Relaxed point defects in Cu3Ge (Pmmn)

Each is one defect in a periodic cell, named by the atoms that it adds and removes. Nearby atoms may have rearranged, and its site needn't be the most stable one. Unless it was free, the lattice is the bulk crystal's, which may come from another functional.

Bi in place of one Ge atom (BiCu48Ge15), relaxed in r2SCAN:
64
Lattice="8.3457 -5.2371 0 8.3457 5.2371 0 0 5.2371 9.0547" pbc="T T T"
Cu 5.22 1.311 0.73
Cu 13.566 1.311 0.73
Cu 9.393 -4.046 0.753
Ge 5.207 -1.307 0.789
Bi 9.393 -1.307 0.769
Ge 13.579 -1.307 0.789
Cu 9.393 1.432 0.753
Ge 9.393 3.93 0.79
Cu 3.141 -0.025 1.535
Cu 7.299 2.648 1.535
Cu 11.487 2.648 1.535
Cu 7.299 5.212 1.535
Cu 7.221 -2.683 1.572
Cu 7.221 0.069 1.572
Cu 11.565 0.07 1.572
Cu 3.22 2.553 1.572
Cu 5.199 0.007 3.022
Cu 13.587 0.007 3.022
Cu 5.241 2.616 3.022
Cu 9.393 2.64 3.021
Cu 13.545 2.616 3.022
Cu 9.393 5.221 3.021
Cu 9.393 -2.695 3.085
Cu 9.393 0.081 3.085
Cu 7.314 -1.307 3.769
Ge 3.143 1.299 3.765
Ge 7.297 1.323 3.765
Ge 11.488 1.324 3.765
Cu 3.127 3.93 3.768
Cu 7.301 3.93 3.794
Cu 11.485 3.93 3.794
Ge 7.297 6.537 3.765
Ge 9.393 -1.307 5.319
Cu 5.22 1.311 5.276
Cu 9.393 1.311 5.272
Cu 13.566 1.312 5.276
Ge 5.207 3.93 5.32
Ge 9.393 3.93 5.295
Ge 13.578 3.93 5.32
Cu 9.393 6.549 5.272
Cu 7.316 -0.009 6.048
Cu 3.124 2.632 6.048
Cu 7.288 2.618 6.037
Cu 11.497 2.618 6.037
Cu 3.124 5.228 6.048
Cu 7.288 5.242 6.037
Cu 11.497 5.242 6.037
Cu 7.316 7.869 6.048
Cu 9.393 2.561 7.43
Cu 9.393 5.298 7.43
Cu 9.393 -0.004 7.522
Cu 5.182 2.601 7.518
Cu 13.604 2.601 7.519
Cu 5.182 5.259 7.518
Cu 13.604 5.259 7.519
Cu 9.393 7.863 7.522
Cu 7.195 3.93 8.225
Cu 11.591 3.93 8.225
Ge 7.308 1.323 8.27
Cu 3.125 3.93 8.307
Ge 7.308 6.537 8.271
Ge 11.478 6.537 8.271
Ge 3.132 6.56 8.27
Cu 7.316 9.167 8.308
